Relaxed surfaces of CoRe2Ta3Si2B (P-62m)

Miller indices refer to the conventional cell with roughly a = 6.5 Å, c = 9.8 Å. A slab's termination, or an adsorbate's site, needn't be the most stable one. Unless it was free, the lattice is the bulk crystal's, which may come from another functional.

A (0001) slab (6 B, 6 Co, 12 Re, 12 Si and 18 Ta atoms, net moment 1.1 μB), relaxed in r2SCAN with the first 27 atoms held:
54
Lattice="6.5801 0 0 -3.29 5.6985 0 0 0 32.895" pbc="T T F"
B 0 0 12.346
Ta 3.965 0 12.346
Ta 1.308 2.265 12.346
Ta -1.982 3.433 12.346
Re 1.599 0 14.002
Re -0.799 1.385 14.002
Si 3.29 1.9 13.994
Si 0 3.799 13.994
Re 2.491 4.314 14.002
Ta 3.984 0 15.642
Ta 1.298 2.248 15.642
Ta -1.992 3.45 15.642
B 0 0 15.653
Co 1.53 0 17.242
Co -0.765 1.325 17.242
Si 3.29 1.9 17.242
Si 0 3.799 17.242
Co 2.525 4.373 17.242
B 0 0 18.83
Ta 3.984 0 18.842
Ta 1.298 2.248 18.842
Ta -1.992 3.45 18.842
Re 1.599 0 20.482
Re -0.799 1.385 20.482
Si 3.29 1.9 20.489
Si 0 3.799 20.489
Re 2.491 4.314 20.482
Si 3.29 1.9 7.349
Si 0 3.799 7.349
Co 1.625 0 7.795
Co -0.812 1.407 7.795
Co 2.478 4.291 7.795
Ta 3.994 0 9.005
Ta 1.293 2.239 9.005
Ta -1.997 3.459 9.005
B 0 0 9.071
Si 3.29 1.9 10.665
Si 0 3.799 10.665
Re 1.605 0 10.753
Re -0.803 1.39 10.753
Re 2.487 4.308 10.753
B 0 0 22.098
Ta 3.949 0 22.153
Ta 1.316 2.279 22.153
Ta -1.974 3.42 22.153
Re 1.6 0 23.739
Re -0.8 1.385 23.739
Re 2.49 4.313 23.739
Si 3.29 1.9 23.893
Si 0 3.799 23.893
B 0 0 25.316
Ta 4.153 0 25.368
Ta 1.214 2.102 25.368
Ta -2.076 3.596 25.368

A (10-10) slab (12 B, 12 Co, 24 Re, 24 Si and 36 Ta atoms), relaxed in r2SCAN:
108
Lattice="6.5801 0 0 0 19.5833 0 0 0 25.1288" pbc="T T F"
Si 0.107 3.25 7.554
Ta 4.584 4.896 7.638
Si 0.107 6.541 7.554
Si 0.107 13.042 7.554
Ta 4.584 14.687 7.638
Si 0.107 16.333 7.554
Si 0.018 0 7.717
Ta 4.575 1.618 7.703
Ta 4.575 8.174 7.703
Si 0.018 9.792 7.717
Ta 4.575 11.41 7.703
Ta 4.575 17.965 7.703
Re 2.497 3.241 8.347
Re 2.497 6.55 8.347
Re 2.497 13.033 8.347
Re 2.497 16.342 8.347
Co 2.519 0 8.522
Co 2.519 9.792 8.522
Ta 0.674 1.618 9.671
B 3.245 1.582 9.724
Re 4.914 3.251 9.716
Ta 0.657 4.896 9.651
B 3.239 4.896 9.677
Re 4.914 6.54 9.716
Ta 0.674 8.173 9.671
B 3.245 8.21 9.724
Ta 0.674 11.41 9.671
B 3.245 11.373 9.724
Re 4.914 13.043 9.716
Ta 0.657 14.687 9.651
B 3.239 14.687 9.677
Re 4.914 16.332 9.716
Ta 0.674 17.965 9.671
B 3.245 18.002 9.724
Co 4.818 0 9.775
Co 4.818 9.792 9.775
Co 2.498 0 11.113
Re 2.501 3.235 11.109
Re 2.501 6.557 11.109
Co 2.498 9.792 11.113
Re 2.501 13.026 11.109
Re 2.501 16.349 11.109
Si 6.579 0 11.582
Si 0.008 3.258 11.593
Si 0.008 6.534 11.593
Si 6.579 9.792 11.582
Si 0.008 13.049 11.593
Si 0.008 16.326 11.593
Ta 4.57 1.61 11.971
Ta 4.581 4.896 11.992
Ta 4.57 8.182 11.971
Ta 4.57 11.402 11.971
Ta 4.581 14.687 11.992
Ta 4.57 17.973 11.971
Ta 1.291 4.896 13.137
Ta 1.291 14.687 13.137
Ta 1.28 1.61 13.158
Ta 1.28 8.182 13.158
Ta 1.28 11.402 13.158
Ta 1.28 17.973 13.158
Si 3.289 0 13.546
Si 3.298 3.258 13.536
Si 3.298 6.534 13.536
Si 3.289 9.792 13.546
Si 3.298 13.049 13.536
Si 3.298 16.326 13.536
Co 5.788 0 14.016
Re 5.791 3.235 14.02
Re 5.791 6.557 14.02
Co 5.788 9.792 14.016
Re 5.791 13.026 14.02
Re 5.791 16.349 14.02
Co 1.528 0 15.353
B 6.535 1.582 15.405
Re 1.624 3.251 15.413
Re 1.624 6.54 15.413
B 6.535 8.21 15.405
Co 1.528 9.792 15.353
B 6.535 11.373 15.405
Re 1.624 13.043 15.413
Re 1.624 16.332 15.413
B 6.535 18.002 15.405
Ta 3.964 1.618 15.458
Ta 3.947 4.896 15.478
B 6.529 4.896 15.452
Ta 3.964 8.173 15.458
Ta 3.964 11.41 15.458
Ta 3.947 14.687 15.478
B 6.529 14.687 15.452
Ta 3.964 17.965 15.458
Co 5.809 0 16.606
Co 5.809 9.792 16.606
Re 5.787 3.241 16.782
Re 5.787 6.55 16.782
Re 5.787 13.033 16.782
Re 5.787 16.342 16.782
Si 3.308 0 17.411
Ta 1.285 1.618 17.426
Ta 1.285 8.174 17.426
Si 3.308 9.792 17.411
Ta 1.285 11.41 17.426
Ta 1.285 17.965 17.426
Ta 1.294 4.896 17.491
Ta 1.294 14.687 17.491
Si 3.397 3.25 17.575
Si 3.397 6.541 17.575
Si 3.397 13.042 17.575
Si 3.397 16.333 17.575

A (20-21) slab (12 B, 12 Co, 24 Re, 24 Si and 36 Ta atoms, net moment 0.6 μB), relaxed in r2SCAN with the first 49 atoms held:
108
Lattice="6.5801 0 0 3.29 20.3956 0 0 0 27.6763" pbc="T T F"
Re 2.491 4.312 11.527
B 3.29 9.335 11.546
Ta 7.274 9.346 11.549
Re 2.491 14.487 11.603
Ta 4.598 2.476 11.909
Si 6.58 4.161 12.019
Re 4.889 10.92 12.008
Si 6.58 17.742 12.014
Ta 4.588 19.376 12.126
Co 2.525 7.439 12.375
B 3.29 12.51 12.47
Ta 7.255 12.51 12.47
Co 9.105 17.582 12.566
Ta 4.588 5.645 12.814
Si 3.29 0.464 12.922
Si 6.58 7.279 12.926
Re 4.889 14.1 12.933
Ta 1.308 2.149 13.031
Re 2.491 10.534 13.337
Re 5.781 0.313 13.414
B 3.29 15.686 13.394
Ta 7.274 15.675 13.391
Ta 4.588 8.718 13.708
Si 3.29 3.63 13.843
Si 6.58 10.397 13.834
Co 4.82 17.211 13.838
Ta 1.298 5.309 13.968
Re 5.781 3.493 14.339
Re 2.491 13.713 14.262
B 3.29 18.736 14.282
Ta 7.274 18.748 14.285
Ta 4.598 11.878 14.645
Re 4.889 20.322 14.743
Si 3.29 6.748 14.75
Si 6.58 13.563 14.755
Ta 7.878 8.382 14.862
Co 9.105 16.841 15.111
Ta 3.965 1.517 15.206
B 6.58 1.517 15.206
Co 5.815 6.588 15.301
Ta 4.588 15.047 15.55
Re 1.599 3.106 15.669
Si 3.29 9.866 15.657
Si 6.58 16.681 15.662
Ta 7.888 11.551 15.767
Ta 3.984 4.681 16.127
B 6.58 4.692 16.13
Re 5.781 9.715 16.15
Re 9.071 19.935 16.073
Si 6.632 2.19 7.313
Ta 4.601 3.774 7.778
Re 2.448 1.995 8.033
Si 6.724 5.333 8.131
Ta 4.596 6.849 8.71
Co 8.188 19.114 8.706
B 3.266 0.031 8.824
Ta 0.777 0.064 8.915
Re 2.515 5.145 8.898
Si 6.63 8.393 9.187
Re 4.932 1.537 9.254
Ta 4.571 9.927 9.605
Ta 0.706 3.161 9.711
B 3.271 3.159 9.718
Si 3.535 18.069 9.679
Co 2.53 8.169 9.94
Co 5.853 18.697 9.931
Si 6.684 11.493 9.951
Re 4.929 4.721 10.205
Ta 8.023 16.695 10.274
Ta 4.532 13.059 10.461
Ta 7.257 6.29 10.631
Re 2.508 1.179 10.66
B 3.258 6.31 10.674
Re 2.485 11.299 10.708
Si 6.643 14.535 10.859
Ta 7.963 19.712 10.984
Si 6.594 1.031 11.107
Co 4.842 7.803 11.151
Ta 4.567 16.265 11.228
Ta 4.605 18.171 16.424
Co 1.55 6.221 16.526
Si 3.275 12.995 16.56
Si 6.634 19.927 16.824
Ta 7.966 14.722 16.898
Re 5.775 2.73 16.969
Ta 3.964 7.731 17.04
B 6.545 7.711 17
Re 5.762 12.803 16.986
Ta 1.24 0.988 17.227
Ta 8.062 17.819 17.33
Re 1.636 9.298 17.475
Si 3.4 2.537 17.731
Co 5.815 5.854 17.738
Co 5.781 15.65 17.662
Si 3.481 16.289 17.783
Ta 3.986 10.845 17.966
B 6.541 10.835 17.964
Ta 1.281 4.099 18.073
Re 8.189 12.432 18.403
Si 3.343 5.629 18.492
Ta 4.088 13.927 18.743
Re 5.8 8.859 18.783
B 6.538 13.939 18.769
Ta 1.298 7.161 18.968
Si 3.424 8.658 19.54
Re 5.736 12.022 19.633
Ta 7.879 10.226 19.915
Si 3.303 11.876 20.333

A (0001) slab (12 B, 12 Co, 24 Re, 24 Si and 36 Ta atoms, net moment 4.7 μB), relaxed in r2SCAN:
108
Lattice="6.5801 0 0 0 11.397 0 0 0 34.4833" pbc="T T F"
Si 3.345 1.94 7.375
Si 0.145 3.77 7.358
Co 1.65 0.064 7.896
Co 5.759 1.516 7.899
Co 2.462 4.132 7.939
Ta 3.992 0.04 9.023
Ta 4.696 3.615 8.971
Ta 0.758 5.633 9.045
B 6.5 11.373 9.027
Ta 1.309 2.194 9.076
B 3.23 5.613 9.141
Ta 4.422 7.815 9.133
Ta 1.272 9.301 9.054
Si 6.566 7.601 10.533
Si 3.343 1.93 10.643
Si 3.288 9.501 10.63
Si 0.014 3.809 10.696
Re 2.483 7.074 10.735
Re 5.767 10.005 10.701
Re 5.792 1.392 10.776
Re 2.484 4.296 10.807
Re 4.869 5.708 10.767
Re 1.601 11.384 10.761
Ta 1.323 2.25 12.349
Ta 0.654 5.729 12.341
Ta 4.615 7.97 12.333
Ta 1.279 9.106 12.315
Ta 3.956 11.395 12.325
Ta 4.609 3.434 12.351
B 3.276 5.699 12.397
B 6.573 11.383 12.371
Re 5.783 1.386 14.013
Si 3.298 1.893 13.99
Si 0.009 3.805 13.985
Re 2.489 4.308 14.02
Re 4.886 5.699 14.023
Re 2.482 7.088 14.018
Si 6.57 7.604 13.995
Si 3.278 9.49 13.969
Re 5.77 10.01 14.02
Re 1.598 11.391 14.008
Ta 1.295 2.242 15.643
Ta 4.59 3.452 15.642
Ta 0.691 5.701 15.644
Ta 4.58 7.95 15.643
Ta 1.295 9.15 15.639
Ta 3.982 11.388 15.637
B 3.282 5.701 15.664
B 0.001 11.395 15.66
Co 1.529 0 17.244
Co 5.81 1.326 17.229
Si 3.289 1.9 17.239
Si 6.577 3.799 17.24
Co 2.523 4.371 17.238
Co 4.819 5.699 17.239
Si 6.579 7.598 17.244
Si 3.287 9.497 17.243
Co 5.813 10.07 17.245
Co 2.52 7.024 17.254
Ta 3.981 0.003 18.839
B 6.572 0.002 18.819
Ta 1.29 2.252 18.84
Ta 4.585 3.451 18.844
Ta 0.692 5.689 18.846
B 3.291 5.697 18.823
Ta 4.586 7.941 18.84
Ta 1.3 9.15 18.841
Re 1.596 0.001 20.46
Re 5.772 1.389 20.466
Si 3.28 1.906 20.489
Si 6.568 3.792 20.514
Re 2.48 4.312 20.463
Re 4.888 5.693 20.475
Re 2.493 7.085 20.47
Si 0.008 7.591 20.494
Si 3.299 9.503 20.499
Re 5.779 10.007 20.464
Ta 3.944 0.03 22.142
B 6.566 0 22.087
B 3.283 5.685 22.112
Ta 4.613 7.948 22.135
Ta 1.319 9.132 22.133
Ta 1.325 2.272 22.151
Ta 4.569 3.407 22.169
Ta 0.666 5.697 22.159
Re 1.579 0.01 23.717
Re 5.773 1.376 23.748
Re 4.891 5.686 23.722
Re 2.502 7.091 23.707
Re 5.774 9.995 23.676
Re 2.477 4.306 23.783
Si 0.053 7.629 23.84
Si 3.304 9.507 23.787
Si 6.578 3.802 23.853
Si 3.276 1.902 23.951
B 6.52 11.312 25.342
Ta 1.132 2.116 25.351
Ta 4.562 3.602 25.429
Ta 4.599 7.893 25.407
Ta 4.048 11.332 25.438
Ta 0.702 5.739 25.46
B 3.209 5.675 25.457
Ta 1.406 9.314 25.513
Co 5.752 9.83 26.544
Co 4.94 5.762 26.587
Co 2.469 7.214 26.584
Si 0.055 7.638 27.108
Si 3.435 9.468 27.125
